Relaxed structures from a DFT study of the aqueous equilibrium [Ga(H2O)6]³⁺ + C7H5O2⁻ ⇌ [Ga(C7H5O2)(H2O)5]²⁺ + H2O; ligand, in any protonation state: benzoate

They can include metastable forms and fragments. Learned potentials proposed many of the starting structures.

A dissolved species (7 C, 1 Ga, 15 H and 7 O atoms, charge +2, singlet), relaxed in B3LYP-D4 in a continuum of water:
30
pbc="F F F"
Ga 0.082 0.795 1.959
O 0.152 0.147 0.15
C -0.601 -0.729 -0.437
C -0.278 -1.019 -1.863
C -1.061 -1.939 -2.58
C -0.768 -2.218 -3.915
C 0.309 -1.58 -4.543
C 1.093 -0.663 -3.833
C 0.802 -0.381 -2.498
O -1.549 -1.312 0.131
H -1.899 -2.432 -2.085
H -1.38 -2.933 -4.468
H 0.538 -1.8 -5.589
H 1.934 -0.166 -4.323
H 1.41 0.333 -1.942
O -1.098 2.362 1.434
O 1.253 -0.7 2.653
O 1.781 1.799 1.56
O -1.491 -0.308 2.458
O 0.12 1.684 3.773
H -2.281 0.195 2.72
H 2.169 -0.469 2.888
H -0.743 1.964 4.129
H -0.758 3.252 1.635
H 1.96 1.951 0.615
H -1.706 -0.807 1.59
H 1.908 2.651 2.014
H 0.561 1.181 4.481
H -1.354 2.372 0.494
H 0.897 -1.228 3.39

A dissolved species (7 C, 1 Ga, 13 H and 6 O atoms, charge +2, singlet), relaxed in B3LYP-D4 in a continuum of water:
27
pbc="F F F"
Ga 1.554 -0.86 1.022
O 0.745 -0.324 -0.741
C -0.291 0.134 -0.136
C -1.418 0.733 -0.859
C -2.5 1.275 -0.144
C -3.569 1.844 -0.834
C -3.563 1.869 -2.235
C -2.487 1.327 -2.949
C -1.413 0.76 -2.265
O -0.268 0.029 1.139
H -2.495 1.25 0.947
H -4.41 2.269 -0.282
H -4.403 2.314 -2.774
H -2.488 1.347 -4.041
H -0.57 0.335 -2.812
O 1.787 -1.18 2.959
O 0.724 -2.689 0.885
O 3.267 -1.64 0.396
O 2.488 0.923 1.201
H 2.7 -1.295 3.279
H 1.356 -0.542 3.557
H 0.65 -3.057 -0.014
H 1.104 -3.389 1.446
H 3.42 -2.592 0.538
H 4.093 -1.175 0.624
H 3.309 0.943 1.726
H 2.678 1.388 0.367

A dissolved species (7 C, 1 Ga, 15 H and 7 O atoms, charge +2, singlet), relaxed in B3LYP-D4 in a continuum of water:
30
pbc="F F F"
Ga -0.867 1.881 -0.136
O -0.072 0.164 0.211
C -0.103 -0.913 -0.506
C 0.693 -2.064 0.008
C 0.722 -3.267 -0.716
C 1.465 -4.35 -0.244
C 2.183 -4.238 0.953
C 2.156 -3.041 1.678
C 1.415 -1.956 1.208
O -0.754 -1.013 -1.569
H 0.161 -3.349 -1.648
H 1.486 -5.284 -0.811
H 2.764 -5.087 1.322
H 2.715 -2.954 2.613
H 1.392 -1.022 1.77
O -1.603 3.759 -0.338
O -1.911 1.233 -1.689
O 0.114 2.558 1.479
O -2.439 1.47 1.067
O 0.689 2.446 -1.315
H -1.326 4.242 -1.137
H -2.57 3.851 -0.276
H -1.827 1.747 -2.511
H -1.538 0.292 -1.848
H 0.952 2.11 1.694
H 0.281 3.516 1.528
H -2.524 2.002 1.879
H -3.314 1.468 0.64
H 1.169 3.247 -1.042
H 0.491 2.55 -2.263

A dissolved species (7 C, 1 Ga, 15 H and 7 O atoms, charge +2, singlet), relaxed in B3LYP-D4 in a continuum of water:
30
pbc="F F F"
Ga 0.056 1.375 1.562
O 0.141 -0.014 0.235
C -0.822 -0.539 -0.455
C -0.414 -1.512 -1.509
C -1.396 -2.133 -2.298
C -1.025 -3.041 -3.29
C 0.327 -3.335 -3.501
C 1.31 -2.718 -2.717
C 0.942 -1.809 -1.724
O -2.028 -0.268 -0.27
H -2.449 -1.9 -2.131
H -1.792 -3.522 -3.902
H 0.617 -4.047 -4.278
H 2.365 -2.946 -2.881
H 1.704 -1.326 -1.112
O -0.006 2.815 0.13
O 0.111 0.044 3.08
O 2.068 1.352 1.537
O -1.92 1.351 1.676
O 0.117 2.864 2.929
H -2.371 2.207 1.581
H 0.955 -0.045 3.557
H 0.454 2.631 3.813
H 0.852 3.191 -0.135
H 2.529 2.172 1.788
H -2.191 0.748 0.895
H 2.487 1.027 0.72
H 0.571 3.685 2.666
H -0.604 3.568 0.282
H -0.587 0.124 3.754

A dissolved species with 12 outer waters (7 C, 1 Ga, 39 H and 19 O atoms, charge +2, singlet), relaxed in B3LYP-D4 in a continuum of water:
66
pbc="F F F"
Ga 0.115 -0.341 0.642
O 0.009 -1.873 -0.604
C -0.893 -2.068 -1.501
C -0.52 -2.96 -2.64
C -1.453 -3.22 -3.657
C -1.106 -4.036 -4.735
C 0.173 -4.601 -4.803
C 1.106 -4.349 -3.79
C 0.761 -3.532 -2.712
O -2.038 -1.555 -1.454
H -2.448 -2.778 -3.599
H -1.835 -4.234 -5.525
H 0.444 -5.24 -5.648
H 2.104 -4.79 -3.841
H 1.484 -3.334 -1.92
O -0.055 0.883 -0.911
O 0.263 -1.563 2.23
O 2.088 -0.456 0.474
O -1.871 -0.415 0.887
O 0.163 1.236 1.873
H -2.349 0.433 1.114
H 1.18 -1.614 2.605
H 0.698 1.196 2.709
H 0.764 1.287 -1.337
H 2.62 0.275 0.919
H -2.21 -0.77 0.018
H 2.456 -0.587 -0.439
H 0.198 2.15 1.489
H -0.771 1.577 -0.874
H -0.309 -1.266 2.995
O 2.066 1.871 -2.094
H 2.472 2.449 -1.409
H 2.61 1.057 -2.129
O 2.747 3.496 0.032
H 3.213 4.343 -0.024
H 1.812 3.708 0.269
O 2.699 -1.483 3.448
H 2.928 -2.184 4.079
H 3.464 -1.404 2.856
O -3.151 1.834 1.5
H -2.832 2.26 2.311
H -4.131 1.723 1.607
O -5.832 1.452 1.649
H -6.095 0.804 2.322
H -6.342 2.249 1.866
O 0.107 3.686 0.73
H -0.207 4.417 1.284
H -0.573 3.567 0.037
O -0.987 -0.594 4.384
H -1.752 -0.048 4.145
H -0.253 0.044 4.519
O -2.048 2.644 -0.889
H -2.495 2.101 -1.583
H -2.529 2.434 -0.055
O 3.122 -0.726 -2.001
H 2.639 -1.346 -2.571
H 4.052 -1 -2.053
O -3.104 0.781 -2.634
H -2.691 -0.047 -2.308
H -2.825 0.854 -3.559
O 3.478 1.427 1.651
H 3.27 2.245 1.134
H 3.049 1.555 2.513
O 1.43 0.843 4.188
H 2.021 0.064 4.063
H 1.904 1.469 4.756
